Relaxed structures from a DFT study of these cases:
- tetrakis(dimethylamido)hafnium adsorbed on a full inhibitor layer of bis(dimethylamino)dimethylsilane (bound by SiMe2(NMe2)2 → SiC6H17N2* + ½ H2; 2.0 per nm²) on bare Mo(110)
- the reaction Hf(NMe2)4 → C8H23HfN4* + H* (by C-H scission; Hf(NMe2)4 = tetrakis(dimethylamido)hafnium) at a full inhibitor layer of bis(dimethylamino)dimethylsilane (bound by SiMe2(NMe2)2 → SiC6H17N2* + ½ H2; 2.0 per nm²) on bare Mo(110)
- the reaction [C6H17N2Si]* + Hf(NMe2)4 → NMe2* + [C6H17N2Si]Hf(NMe2)3* (Hf(NMe2)4 = tetrakis(dimethylamido)hafnium) at a full inhibitor layer of bis(dimethylamino)dimethylsilane (bound by SiMe2(NMe2)2 → SiC6H17N2* + ½ H2; 2.0 per nm²) on bare Mo(110)
- the reaction Hf(NMe2)4 → Hf(NMe2)3* + NMe2* (Hf(NMe2)4 = tetrakis(dimethylamido)hafnium) at a full inhibitor layer of bis(dimethylamino)dimethylsilane (bound by SiMe2(NMe2)2 → SiC6H17N2* + ½ H2; 2.0 per nm²) on bare Mo(110)
- tetrakis(dimethylamido)hafnium adsorbed on a full inhibitor layer of bis(dimethylamino)dimethylsilane (bound by SiMe2(NMe2)2 → SiC6H17N2* + ½ H2; 2.0 per nm²), less one molecule per cell, on bare Mo(110)
- the reaction Hf(NMe2)4 → C8H23HfN4* + H* (by C-H scission; Hf(NMe2)4 = tetrakis(dimethylamido)hafnium) at a full inhibitor layer of bis(dimethylamino)dimethylsilane (bound by SiMe2(NMe2)2 → SiC6H17N2* + ½ H2; 2.0 per nm²), less one molecule per cell, on bare Mo(110)

They can include metastable forms and reference structures, such as a clean host or a free molecule. Learned potentials proposed many of the starting structures, and made any amorphous part.

A slab (C26H75HfMo88N10Si3), relaxed in r2SCAN+rVV10 with the first 44 atoms held:
203
Lattice="12.9631 0 0 -6.1003 11.8623 0 0 0 30" pbc="T T F"
Mo 6.482 0 6
Mo 9.15 0.539 6
Mo 11.819 1.078 6
Mo 1.525 1.618 6
Mo 4.194 2.157 6
Mo 6.863 2.696 6
Mo 9.532 3.235 6
Mo -0.762 3.774 6
Mo 1.906 4.314 6
Mo 4.575 4.853 6
Mo 7.244 5.392 6
Mo -3.05 5.931 6
Mo -0.381 6.47 6
Mo 2.288 7.01 6
Mo 4.957 7.549 6
Mo 7.625 8.088 6
Mo -2.669 8.627 6
Mo 0 9.166 6
Mo 2.669 9.706 6
Mo 5.338 10.245 6
Mo -4.957 10.784 6
Mo -2.288 11.323 6
Mo 0 0 8.223
Mo 2.669 0.539 8.223
Mo 5.338 1.078 8.223
Mo 8.007 1.618 8.223
Mo 10.676 2.157 8.223
Mo 0.381 2.696 8.223
Mo 3.05 3.235 8.223
Mo 5.719 3.774 8.223
Mo 8.388 4.314 8.223
Mo -1.906 4.853 8.223
Mo 0.763 5.392 8.223
Mo 3.431 5.931 8.223
Mo 6.1 6.47 8.223
Mo 8.769 7.01 8.223
Mo -1.525 7.549 8.223
Mo 1.144 8.088 8.223
Mo 3.813 8.627 8.223
Mo 6.482 9.166 8.223
Mo -3.813 9.706 8.223
Mo -1.144 10.245 8.223
Mo 1.525 10.784 8.223
Mo 4.194 11.323 8.223
Mo 6.872 2.687 10.432
Mo -0.378 6.458 10.446
Mo 2.26 7.022 10.424
Mo 5.36 10.235 10.438
Mo -4.972 10.795 10.438
Mo 6.481 0.003 10.461
Mo 9.165 0.545 10.475
Mo 11.812 1.074 10.464
Mo 1.546 1.627 10.466
Mo 4.2 2.158 10.459
Mo 9.518 3.233 10.473
Mo -0.788 3.761 10.461
Mo 1.912 4.32 10.472
Mo 4.56 4.85 10.456
Mo 7.256 5.406 10.477
Mo -3.044 5.944 10.475
Mo 4.94 7.54 10.468
Mo 7.632 8.096 10.473
Mo -2.677 8.618 10.482
Mo -0.008 9.164 10.461
Mo 2.671 9.716 10.46
Mo -2.287 11.312 10.46
Mo 5.651 3.798 12.542
Mo 2.684 0.568 12.566
Mo 5.329 1.095 12.587
Mo 7.978 1.647 12.631
Mo 0.373 2.698 12.556
Mo 8.412 4.348 12.586
Mo -1.926 4.833 12.583
Mo 0.805 5.368 12.556
Mo 3.46 5.905 12.628
Mo 6.117 6.52 12.625
Mo 1.167 8.054 12.561
Mo 3.815 8.603 12.565
Mo 6.484 9.179 12.571
Mo -3.763 9.708 12.632
Mo -1.152 10.299 12.632
Mo 1.543 10.718 12.631
Mo 4.151 11.324 12.613
Mo 6.855 11.853 12.579
Mo 10.713 2.115 12.743
Mo -1.494 7.508 12.654
Mo 2.992 3.185 12.758
Mo 8.717 7.049 12.761
C 4.947 5.334 14.327
H 5.566 4.356 14.429
C -2.673 10.061 14.615
C 3.105 10.944 14.607
H 5.679 6.097 14.718
H -1.571 10.314 14.703
H 2.014 10.663 14.712
H 8.753 3.62 14.934
N 7.932 1.682 15.038
H 0.827 3.033 14.997
H -2.265 5.536 14.965
H 5.702 11.517 14.953
H -0.057 1.038 15.081
H 5.85 1.599 15.097
N -1.398 7.459 15.057
H 7.714 9.527 15.094
H 3.606 10.12 15.132
N 10.85 1.563 15.151
H 0.706 7.453 15.168
N 8.634 7.6 15.228
H 3.82 7.66 15.214
H 6.591 8.164 15.195
H -3.137 10.901 15.152
N 2.848 3.48 15.301
H 7.021 3.549 15.271
H 1.183 4.76 15.253
H -0.53 5.571 15.282
H 6.618 0.034 15.377
H -0.018 9.06 15.351
C 11.96 0.621 15.453
Si 9.335 0.679 15.499
H 2.463 1.431 15.526
C 7.977 3.078 15.492
C -1.474 6.064 15.512
Si -2.791 8.474 15.535
C 6.694 1.1 15.592
H -0.959 3.239 15.647
C 1.435 3.748 15.568
C -0.138 8.007 15.61
C 7.547 8.554 15.57
H 4.155 1.865 15.73
Si 3.909 4.86 15.783
H 9.047 5.598 15.814
H 7.354 6.054 15.837
C 3.142 2.184 15.942
H 10.298 3.465 15.94
C 11.104 2.746 16.004
C 8.365 6.405 16.053
C 3.431 7.543 16.232
H 2.587 8.234 16.34
N 3.001 6.175 16.45
H 12.047 0.461 16.537
H 8.165 3.162 16.576
H 1.188 3.623 16.634
H -1.657 5.986 16.597
H 6.62 1.27 16.676
H -0.1 7.882 16.701
H 7.471 8.686 16.658
H 5.576 3.336 16.945
H 4.21 7.857 16.95
H 2.992 2.232 17.031
H 11.243 2.45 17.053
H 8.429 6.634 17.128
C 4.994 4.224 17.187
H 1.067 0.058 17.338
C 9.271 0.513 17.377
C -2.679 8.712 17.404
H 5.698 5.016 17.465
H -1.839 9.368 17.645
H 6.081 10.252 17.662
H 2.349 11.725 17.688
H 10.197 0.072 17.757
C 2.399 6.014 17.761
H 1.468 6.59 17.831
H -3.581 9.201 17.783
H 9.138 1.482 17.87
H 2.154 4.97 17.959
H -2.547 7.783 17.966
H 4.402 3.992 18.078
H -0.594 4.26 18.076
C 1.033 0.258 18.42
H 9.872 4.08 18.386
H 1.286 1.313 18.563
H 3.065 6.359 18.568
C 6.226 10.439 18.739
H -4.265 11.524 18.883
N 6.604 11.812 18.999
C -0.507 3.965 19.133
H 7 9.734 19.083
H 5.292 10.192 19.248
H 0.451 3.447 19.255
C 10.092 3.815 19.434
N -1.607 3.126 19.562
H -0.451 4.893 19.725
H 9.267 3.197 19.799
H 10.081 4.753 20.01
H 8.579 1.037 20.123
Hf 11.743 1.241 20.269
H 2.287 11.195 20.531
C 8.802 0.289 20.886
N 10.224 0.196 21.127
H -5.017 11.481 21.453
N 0.248 1.534 21.647
H 8.254 0.565 21.799
H 4.068 10.068 21.843
H 2.24 0.876 21.916
C 1.205 0.526 22.049
H -0.291 3.52 22.067
C 4.424 11.066 22.141
H 1.443 3.185 22.22
H 5.502 10.996 22.312
C 0.436 2.768 22.381
H 1.091 0.253 23.11
H 3.951 11.31 23.104
H 0.319 2.619 23.465

A slab (C26H75HfMo88N10Si3), relaxed in r2SCAN+rVV10 with the first 44 atoms held:
203
Lattice="12.9631 0 0 -6.1003 11.8623 0 0 0 30" pbc="T T F"
Mo 6.482 0 6
Mo 9.15 0.539 6
Mo 11.819 1.078 6
Mo 1.525 1.618 6
Mo 4.194 2.157 6
Mo 6.863 2.696 6
Mo 9.532 3.235 6
Mo -0.762 3.774 6
Mo 1.906 4.314 6
Mo 4.575 4.853 6
Mo 7.244 5.392 6
Mo -3.05 5.931 6
Mo -0.381 6.47 6
Mo 2.288 7.01 6
Mo 4.957 7.549 6
Mo 7.625 8.088 6
Mo -2.669 8.627 6
Mo 0 9.166 6
Mo 2.669 9.706 6
Mo 5.338 10.245 6
Mo -4.957 10.784 6
Mo -2.288 11.323 6
Mo 0 0 8.223
Mo 2.669 0.539 8.223
Mo 5.338 1.078 8.223
Mo 8.007 1.618 8.223
Mo 10.676 2.157 8.223
Mo 0.381 2.696 8.223
Mo 3.05 3.235 8.223
Mo 5.719 3.774 8.223
Mo 8.388 4.314 8.223
Mo -1.906 4.853 8.223
Mo 0.763 5.392 8.223
Mo 3.431 5.931 8.223
Mo 6.1 6.47 8.223
Mo 8.769 7.01 8.223
Mo -1.525 7.549 8.223
Mo 1.144 8.088 8.223
Mo 3.813 8.627 8.223
Mo 6.482 9.166 8.223
Mo -3.813 9.706 8.223
Mo -1.144 10.245 8.223
Mo 1.525 10.784 8.223
Mo 4.194 11.323 8.223
Mo 6.871 2.687 10.43
Mo -0.379 6.457 10.447
Mo 2.262 7.022 10.424
Mo 5.36 10.237 10.439
Mo -4.972 10.796 10.437
Mo 6.479 0.004 10.46
Mo 9.163 0.545 10.476
Mo 11.813 1.075 10.466
Mo 1.544 1.628 10.466
Mo 4.2 2.158 10.46
Mo 9.519 3.231 10.478
Mo -0.788 3.761 10.461
Mo 1.911 4.32 10.472
Mo 4.56 4.85 10.456
Mo 7.255 5.404 10.475
Mo -3.045 5.944 10.479
Mo 4.942 7.542 10.467
Mo 7.633 8.097 10.473
Mo -2.676 8.619 10.482
Mo -0.008 9.163 10.46
Mo 2.67 9.715 10.457
Mo -2.288 11.313 10.46
Mo 5.653 3.797 12.542
Mo 2.681 0.571 12.566
Mo 5.327 1.095 12.587
Mo 7.972 1.649 12.632
Mo 0.37 2.694 12.557
Mo 8.409 4.346 12.585
Mo -1.926 4.829 12.586
Mo 0.805 5.372 12.554
Mo 3.462 5.907 12.627
Mo 6.119 6.521 12.621
Mo 1.169 8.053 12.56
Mo 3.814 8.604 12.564
Mo 6.485 9.183 12.573
Mo -3.76 9.709 12.632
Mo -1.152 10.298 12.633
Mo 1.541 10.715 12.626
Mo 4.151 11.327 12.609
Mo 6.86 11.853 12.582
Mo -1.493 7.509 12.653
Mo 10.716 2.116 12.75
Mo 2.99 3.188 12.756
Mo 8.714 7.048 12.757
C 4.956 5.338 14.32
H 5.572 4.357 14.425
C -2.667 10.057 14.617
C 3.093 10.931 14.588
H 5.696 6.099 14.702
H -1.565 10.308 14.706
H 2.002 10.648 14.694
N 7.914 1.67 15.037
H 0.807 3.107 14.994
H 8.744 3.605 14.954
H -2.293 5.536 14.956
H 5.689 11.509 14.99
H -0.081 1.036 15.128
H 5.829 1.601 15.093
N -1.405 7.448 15.052
H 7.723 9.544 15.086
H 3.592 10.107 15.115
N 10.827 1.551 15.178
H 1.207 4.83 15.211
H 0.699 7.431 15.168
N 8.629 7.61 15.23
H 3.852 7.671 15.203
H 6.59 8.188 15.183
H -3.131 10.899 15.15
N 2.84 3.511 15.29
H 7.013 3.539 15.295
H -0.555 5.549 15.265
H 6.588 0.027 15.35
H -0.018 9.04 15.356
C 11.936 0.612 15.492
Si 9.31 0.658 15.496
H 2.408 1.474 15.533
C 7.968 3.061 15.508
C 1.433 3.818 15.549
C -1.492 6.052 15.501
Si -2.79 8.471 15.536
C 6.671 1.089 15.581
C -0.143 7.987 15.61
C 7.547 8.573 15.563
H 4.11 1.869 15.728
H -0.933 3.154 15.779
Si 3.924 4.873 15.781
H 9.025 5.605 15.822
H 7.337 6.077 15.846
C 3.104 2.214 15.941
H 10.32 3.492 15.901
C 11.068 2.724 16.046
C 8.352 6.419 16.059
C 3.453 7.568 16.219
H 2.597 8.25 16.304
N 3.041 6.199 16.459
H 12.014 0.455 16.577
H 8.161 3.13 16.591
H 1.185 3.727 16.618
H -1.671 5.97 16.586
H 6.597 1.244 16.668
H -0.11 7.858 16.702
H 7.464 8.71 16.651
H 5.551 3.303 16.939
H 4.219 7.907 16.939
H 2.96 2.274 17.03
H 11.096 2.432 17.105
H 8.419 6.651 17.132
C 4.998 4.209 17.18
H 1.037 0.005 17.299
C 9.222 0.428 17.365
C -2.67 8.695 17.406
H 5.727 4.98 17.452
H -1.845 9.369 17.649
H 2.3 11.619 17.629
H 4.046 11.83 17.727
C 2.441 6.047 17.77
H 1.502 6.612 17.835
H -3.581 9.153 17.798
H 6.05 10.262 17.834
H 9.083 1.365 17.912
H -0.696 4.211 18.013
H 2.209 5.003 17.982
H -2.509 7.762 17.955
H 4.404 3.999 18.074
C 1.155 0.169 18.381
H 1.479 1.207 18.518
H 9.866 3.857 18.648
H 3.102 6.41 18.574
H -4.118 11.385 18.717
C 6.312 10.43 18.892
H 0.555 3.523 19.06
C -0.446 3.97 19.057
N 6.8 11.77 19.122
H 7.067 9.671 19.156
H 5.42 10.232 19.491
H -0.375 4.926 19.601
N -1.41 3.077 19.665
C 10.228 3.653 19.67
H 9.619 0.311 19.967
H 9.513 2.98 20.149
H 10.202 4.611 20.213
Hf 12.224 1.308 20.464
C 9.594 0.094 21.042
H 3.303 10.878 21.147
H -4.265 11.807 21.327
H 2.944 1.328 21.351
H 8.727 0.627 21.459
N 0.891 1.805 21.564
N 10.834 0.49 21.68
H 2.011 3.596 21.729
C 2.017 0.921 21.784
H 0.261 3.769 21.962
C 1.114 3.112 22.148
H 2.202 0.762 22.856
C 10.833 0.218 23.099
H 1.26 3.049 23.236
H 4.595 11.009 23.304
H 11.778 0.531 23.544
H 10.02 0.753 23.612

A slab (C18H51Mo88N6Si3), relaxed in r2SCAN+rVV10 with the first 44 atoms held:
166
Lattice="12.9631 0 0 -6.1003 11.8623 0 0 0 27.5" pbc="T T F"
Mo 6.482 0 6
Mo 9.15 0.539 6
Mo 11.819 1.078 6
Mo 1.525 1.618 6
Mo 4.194 2.157 6
Mo 6.863 2.696 6
Mo 9.532 3.235 6
Mo -0.762 3.774 6
Mo 1.906 4.314 6
Mo 4.575 4.853 6
Mo 7.244 5.392 6
Mo -3.05 5.931 6
Mo -0.381 6.47 6
Mo 2.288 7.01 6
Mo 4.957 7.549 6
Mo 7.625 8.088 6
Mo -2.669 8.627 6
Mo 0 9.166 6
Mo 2.669 9.706 6
Mo 5.338 10.245 6
Mo -4.957 10.784 6
Mo -2.288 11.323 6
Mo 0 0 8.223
Mo 2.669 0.539 8.223
Mo 5.338 1.078 8.223
Mo 8.007 1.618 8.223
Mo 10.676 2.157 8.223
Mo 0.381 2.696 8.223
Mo 3.05 3.235 8.223
Mo 5.719 3.774 8.223
Mo 8.388 4.314 8.223
Mo -1.906 4.853 8.223
Mo 0.763 5.392 8.223
Mo 3.431 5.931 8.223
Mo 6.1 6.47 8.223
Mo 8.769 7.01 8.223
Mo -1.525 7.549 8.223
Mo 1.144 8.088 8.223
Mo 3.813 8.627 8.223
Mo 6.482 9.166 8.223
Mo -3.813 9.706 8.223
Mo -1.144 10.245 8.223
Mo 1.525 10.784 8.223
Mo 4.194 11.323 8.223
Mo 4.195 2.157 10.443
Mo 6.866 2.702 10.446
Mo -0.382 6.464 10.44
Mo 5.353 10.229 10.441
Mo -4.973 10.797 10.436
Mo 6.491 0.007 10.458
Mo 9.165 0.546 10.483
Mo 11.809 1.074 10.47
Mo 1.529 1.615 10.454
Mo 9.522 3.23 10.472
Mo -0.788 3.758 10.463
Mo 1.906 4.317 10.456
Mo 4.582 4.857 10.467
Mo 7.274 5.408 10.457
Mo -3.043 5.94 10.475
Mo 2.285 7.01 10.463
Mo 4.94 7.542 10.475
Mo 7.629 8.083 10.48
Mo -2.677 8.622 10.473
Mo 0.004 9.161 10.46
Mo 2.67 9.722 10.465
Mo -2.282 11.315 10.454
Mo 5.684 3.788 12.538
Mo -0.002 0.006 12.572
Mo 2.676 0.569 12.569
Mo 5.327 1.089 12.576
Mo 7.972 1.664 12.635
Mo 0.391 2.704 12.573
Mo 3.066 3.231 12.597
Mo 8.395 4.36 12.59
Mo -1.934 4.831 12.589
Mo 0.796 5.363 12.551
Mo 6.066 6.472 12.634
Mo -1.499 7.523 12.624
Mo 1.143 8.067 12.578
Mo 3.852 8.55 12.607
Mo 6.514 9.218 12.563
Mo -3.75 9.723 12.615
Mo -1.144 10.318 12.622
Mo 1.555 10.723 12.641
Mo 4.156 11.318 12.623
Mo 10.713 2.139 12.743
Mo 3.4 5.895 12.7
Mo 8.7 7.06 12.743
C 4.362 6.817 14.513
H 5.481 6.635 14.638
C -2.646 10.093 14.598
C 3.09 11.097 14.612
H 4.262 7.92 14.718
H -1.547 10.352 14.691
H 2.027 10.741 14.741
H 8.605 3.749 14.926
H -2.307 5.564 14.88
N 7.842 1.781 15.03
N -1.404 7.464 14.993
H 7.745 9.605 14.99
H 5.705 11.66 15.018
H 5.739 1.612 15.074
H -0.547 5.56 15.08
H 0.704 7.457 15.067
H 6.608 8.251 15.14
H 3.658 10.316 15.126
H -3.113 10.933 15.131
H -0.094 1.21 15.182
N 10.806 1.684 15.171
H 6.853 3.628 15.176
N 8.647 7.674 15.176
H 1.196 3.83 15.31
H 6.588 0.092 15.396
H 3.438 2.574 15.417
C 7.818 3.188 15.449
C -1.469 6.054 15.393
H -0.027 9.052 15.356
Si 9.273 0.822 15.519
C 11.923 0.766 15.52
C -0.137 7.985 15.547
Si -2.767 8.501 15.509
C 7.568 8.645 15.49
C 6.611 1.165 15.58
H 7.412 6.057 15.638
H -0.948 3.323 15.656
H 2.628 8.725 15.693
H 10.289 3.648 15.782
H 9.118 5.722 15.879
C 11.055 2.904 15.964
C 8.352 6.48 15.989
Si 3.79 6.006 16.147
C 1.557 4.318 16.235
N 2.986 4.481 16.223
C 3.677 3.215 16.283
H 4.756 3.358 16.29
H 1.073 5.29 16.325
H 7.964 3.302 16.537
H -1.582 5.929 16.483
H 11.981 0.608 16.607
H -0.071 7.785 16.625
H 7.49 8.814 16.575
H 6.518 1.363 16.657
C 2.713 8.507 16.757
H 6.054 5.08 16.86
H 11.096 2.679 17.039
N 2.701 7.08 16.975
H 1.247 3.694 17.089
H 8.253 6.736 17.053
H 3.616 9.011 17.148
H 3.397 2.661 17.194
C 5.303 5.771 17.243
H 1.853 8.973 17.253
C 9.173 0.622 17.389
H 5.799 6.731 17.409
C -2.636 8.689 17.377
H -1.772 9.307 17.631
H 2.232 11.836 17.648
H 10.072 0.142 17.782
H -3.517 9.192 17.783
H 9.041 1.565 17.928
H -2.529 7.737 17.905
H 4.975 5.389 18.214
C 2.361 6.74 18.345
H 2.374 5.658 18.482
H 1.353 7.101 18.59
H 3.055 7.184 19.076

A slab (C26H75HfMo88N10Si3), relaxed in r2SCAN+rVV10 with the first 44 atoms held:
203
Lattice="12.9631 0 0 -6.1003 11.8623 0 0 0 30" pbc="T T F"
Mo 6.482 0 6
Mo 9.15 0.539 6
Mo 11.819 1.078 6
Mo 1.525 1.618 6
Mo 4.194 2.157 6
Mo 6.863 2.696 6
Mo 9.532 3.235 6
Mo -0.762 3.774 6
Mo 1.906 4.314 6
Mo 4.575 4.853 6
Mo 7.244 5.392 6
Mo -3.05 5.931 6
Mo -0.381 6.47 6
Mo 2.288 7.01 6
Mo 4.957 7.549 6
Mo 7.625 8.088 6
Mo -2.669 8.627 6
Mo 0 9.166 6
Mo 2.669 9.706 6
Mo 5.338 10.245 6
Mo -4.957 10.784 6
Mo -2.288 11.323 6
Mo 0 0 8.223
Mo 2.669 0.539 8.223
Mo 5.338 1.078 8.223
Mo 8.007 1.618 8.223
Mo 10.676 2.157 8.223
Mo 0.381 2.696 8.223
Mo 3.05 3.235 8.223
Mo 5.719 3.774 8.223
Mo 8.388 4.314 8.223
Mo -1.906 4.853 8.223
Mo 0.763 5.392 8.223
Mo 3.431 5.931 8.223
Mo 6.1 6.47 8.223
Mo 8.769 7.01 8.223
Mo -1.525 7.549 8.223
Mo 1.144 8.088 8.223
Mo 3.813 8.627 8.223
Mo 6.482 9.166 8.223
Mo -3.813 9.706 8.223
Mo -1.144 10.245 8.223
Mo 1.525 10.784 8.223
Mo 4.194 11.323 8.223
Mo 4.197 2.16 10.447
Mo 6.864 2.704 10.445
Mo -0.381 6.464 10.44
Mo 5.353 10.226 10.436
Mo -4.976 10.796 10.434
Mo 6.487 0.009 10.461
Mo 9.162 0.546 10.482
Mo 11.807 1.073 10.47
Mo 1.529 1.611 10.455
Mo 9.526 3.23 10.472
Mo -0.791 3.757 10.455
Mo 1.908 4.319 10.461
Mo 4.584 4.858 10.467
Mo 7.274 5.406 10.456
Mo -3.043 5.938 10.472
Mo 2.287 7.011 10.46
Mo 4.94 7.543 10.469
Mo 7.628 8.081 10.481
Mo -2.679 8.623 10.474
Mo 0.003 9.163 10.461
Mo 2.667 9.724 10.463
Mo -2.283 11.308 10.454
Mo 5.682 3.795 12.546
Mo 0.806 5.368 12.543
Mo 2.649 0.567 12.586
Mo 5.326 1.096 12.578
Mo 7.973 1.669 12.627
Mo 0.382 2.688 12.596
Mo 3.076 3.252 12.614
Mo 8.404 4.359 12.59
Mo -1.925 4.818 12.586
Mo 6.061 6.473 12.635
Mo -1.491 7.511 12.611
Mo 1.144 8.081 12.582
Mo 3.847 8.553 12.605
Mo 6.508 9.21 12.563
Mo -3.75 9.715 12.621
Mo -1.155 10.322 12.629
Mo 1.548 10.725 12.648
Mo 4.145 11.311 12.624
Mo 6.84 11.837 12.57
Mo 10.735 2.14 12.745
Mo 3.396 5.906 12.711
Mo 8.701 7.049 12.741
H 1.975 2.095 13.718
C 4.342 6.876 14.518
H 5.463 6.698 14.633
C -2.62 10.004 14.604
C 3.076 11.119 14.616
H 4.246 7.987 14.698
H -1.532 10.305 14.7
H 2.011 10.769 14.748
H 8.695 3.771 14.891
H -2.265 5.487 14.861
N 7.878 1.829 15.02
H -0.5 5.493 15.042
N -1.374 7.394 14.976
H 0.735 7.419 15.006
H 7.767 9.554 15.002
H 5.708 11.642 14.954
H 5.777 1.716 15.078
H 6.934 3.7 15.133
H 3.649 10.336 15.121
H -3.121 10.833 15.112
H -0.082 1.176 15.219
N 10.828 1.67 15.178
N 8.663 7.619 15.167
H 6.63 8.212 15.209
H -0.017 8.997 15.345
H 6.585 0.179 15.431
C 7.887 3.239 15.418
H 1.263 3.929 15.378
C -1.423 5.983 15.365
C 11.924 0.724 15.505
Si 9.28 0.841 15.519
C -0.106 7.924 15.515
Si -2.739 8.414 15.508
C 7.605 8.601 15.519
C 6.64 1.257 15.587
H 3.493 2.655 15.614
H 7.445 5.973 15.564
H -0.897 3.287 15.664
H 2.584 8.807 15.718
H 10.345 3.623 15.854
H 9.152 5.672 15.856
C 11.111 2.869 15.99
C 8.365 6.409 15.953
Si 3.806 6.122 16.185
C 1.611 4.388 16.319
N 3.038 4.588 16.323
H 4.046 0.682 16.363
C 3.765 3.347 16.424
H 4.84 3.514 16.358
H -4.413 11.815 16.417
H 8.03 3.368 16.505
H 1.102 5.342 16.451
H -1.524 5.849 16.456
H 11.952 0.511 16.584
H -0.009 7.699 16.586
H 7.577 8.783 16.605
H 6.567 1.487 16.659
C 2.668 8.604 16.784
H 6.071 5.228 16.94
H 8.227 6.648 17.016
N 2.702 7.182 17.017
H 11.184 2.617 17.058
H 1.316 3.717 17.142
H -1.852 10.956 17.111
H 3.55 9.142 17.177
C 4.098 0.155 17.323
C 5.338 5.965 17.268
H 5.851 6.927 17.337
H 1.788 9.048 17.269
C 9.163 0.665 17.396
H 3.552 2.848 17.386
C -2.623 8.508 17.391
C 1.726 0.159 17.483
H 8.321 0.02 17.657
H -1.657 8.903 17.711
H 10.061 0.196 17.807
H -3.393 9.171 17.795
H 4.971 0.521 17.869
H 9.025 1.62 17.913
H -2.744 7.528 17.862
H 0.809 0.307 18.039
N 2.891 0.366 18.105
H 5.023 5.682 18.277
C 2.385 6.842 18.39
H 2.435 5.762 18.536
H 1.366 7.17 18.64
H 5.992 3.123 18.871
H 3.068 7.316 19.114
H 6.092 1.444 19.434
H 1.599 3.005 19.373
H -0.046 2.38 19.5
C 5.847 2.467 19.743
H 4.272 4.637 20.009
Hf 3.208 0.99 20.094
C 0.857 2.614 20.086
N 4.497 2.546 20.266
H -3.84 10.27 20.348
H -2.396 9.261 20.375
H 6.588 2.754 20.503
N 1.373 1.446 20.778
H 0.613 3.435 20.775
C 4.203 3.865 20.788
C -2.924 10.057 20.918
N -2.116 11.254 21.056
H 12.469 0.538 21.15
H 3.196 3.9 21.208
H -0.258 10.274 21.29
H 4.907 4.142 21.586
C 0.417 0.852 21.68
C -0.891 11.026 21.785
H 5.78 0.091 21.862
H -3.233 9.657 21.894
H -5.252 11.837 22.164
H 0.111 1.555 22.468
H -1.088 10.666 22.805
